Relaxed surfaces of Hf3B3C (Cmcm)

Miller indices refer to the conventional cell with roughly a = 3.4 Å, b = 29.9 Å, c = 3.2 Å. A slab's termination, or an adsorbate's site, needn't be the most stable one. Unless it was free, the lattice is the bulk crystal's, which may come from another functional.

A (010) slab with B2Hf2 beyond the crystal's formula (B8C2Hf8), relaxed in r2SCAN:
18
Lattice="3.1914 0 0 0 3.4139 0 0 0 32.5908" pbc="T T F"
Hf 0.798 0 7.601
B 2.394 1.707 8.403
B 0.798 1.707 9.326
Hf 2.394 0 10.241
B 0.798 1.707 11.173
B 2.394 1.707 12.116
Hf 0.798 0 12.923
C 0.798 0 15.148
Hf 2.394 1.707 15.196
Hf 0.798 0 17.394
C 2.394 1.707 17.443
Hf 2.394 1.707 19.668
B 0.798 0 20.475
B 2.394 0 21.418
Hf 0.798 1.707 22.349
B 2.394 0 23.265
B 0.798 0 24.188
Hf 2.394 1.707 24.99

A (010) slab with B6Hf4 beyond the crystal's formula (B12C2Hf10), relaxed in r2SCAN:
24
Lattice="3.1914 0 0 0 3.4139 0 0 0 37.9915" pbc="T T F"
Hf 2.394 0 7.537
B 0.798 1.707 8.368
B 2.394 1.707 9.281
Hf 0.798 0 10.196
B 2.394 1.707 11.118
B 0.798 1.707 12.027
Hf 2.394 0 12.932
B 0.798 1.707 13.848
B 2.394 1.707 14.782
Hf 0.798 0 15.634
C 0.798 0 17.848
Hf 2.394 1.707 17.899
Hf 0.798 0 20.093
C 2.394 1.707 20.144
Hf 2.394 1.707 22.358
B 0.798 0 23.209
B 2.394 0 24.144
Hf 0.798 1.707 25.06
B 2.394 0 25.964
B 0.798 0 26.873
Hf 2.394 1.707 27.795
B 0.798 0 28.71
B 2.394 0 29.623
Hf 0.798 1.707 30.455

A (010) slab with BCHf3 beyond the crystal's formula (B10C4Hf12), relaxed in r2SCAN:
26
Lattice="3.1914 0 0 0 3.4139 0 0 0 41.9864" pbc="T T F"
Hf 2.394 0 7.589
B 0.798 1.707 8.378
B 2.394 1.707 9.323
Hf 0.798 0 10.176
C 0.798 0 12.413
Hf 2.394 1.707 12.462
Hf 0.798 0 14.656
C 2.394 1.707 14.712
Hf 2.394 1.707 16.928
B 0.798 0 17.781
B 2.394 0 18.713
Hf 0.798 1.707 19.629
B 2.394 0 20.536
B 0.798 0 21.45
Hf 2.394 1.707 22.357
B 0.798 0 23.273
B 2.394 0 24.205
Hf 0.798 1.707 25.059
Hf 2.394 0 27.331
C 0.798 1.707 27.275
Hf 0.798 1.707 29.525
C 2.394 0 29.573
Hf 2.394 0 31.811
B 0.798 1.707 32.663
B 2.394 1.707 33.609
Hf 0.798 0 34.398

A (010) slab with C2Hf4 beyond the crystal's formula (B6C4Hf10), relaxed in r2SCAN:
20
Lattice="3.1914 0 0 0 3.4139 0 0 0 36.5857" pbc="T T F"
Hf 0.798 0 7.608
C 0.798 0 9.72
Hf 2.394 1.707 9.767
Hf 0.798 0 11.963
C 2.394 1.707 12.012
Hf 2.394 1.707 14.226
B 0.798 0 15.081
B 2.394 0 16.014
Hf 0.798 1.707 16.927
B 2.394 0 17.835
B 0.798 0 18.75
Hf 2.394 1.707 19.659
B 0.798 0 20.572
B 2.394 0 21.505
Hf 0.798 1.707 22.359
Hf 2.394 0 24.623
C 0.798 1.707 24.574
Hf 0.798 1.707 26.819
C 2.394 0 26.865
Hf 2.394 0 28.978

A (010) slab with BCHf5 beyond the crystal's formula (B10C4Hf14), relaxed in r2SCAN:
28
Lattice="3.1914 0 0 0 3.4139 0 0 0 47.4499" pbc="T T F"
Hf 0.798 1.707 8.347
Hf 2.394 0 10.22
B 0.798 1.707 11.126
B 2.394 1.707 12.078
Hf 0.798 0 12.907
C 0.798 0 15.14
Hf 2.394 1.707 15.194
Hf 0.798 0 17.391
C 2.394 1.707 17.444
Hf 2.394 1.707 19.662
B 0.798 0 20.512
B 2.394 0 21.446
Hf 0.798 1.707 22.36
B 2.394 0 23.268
B 0.798 0 24.182
Hf 2.394 1.707 25.089
B 0.798 0 26.004
B 2.394 0 26.938
Hf 0.798 1.707 27.788
C 0.798 1.707 30.006
Hf 2.394 0 30.059
C 2.394 0 32.31
Hf 0.798 1.707 32.255
Hf 2.394 0 34.543
B 0.798 1.707 35.371
B 2.394 1.707 36.324
Hf 0.798 0 37.23
Hf 2.394 1.707 39.103
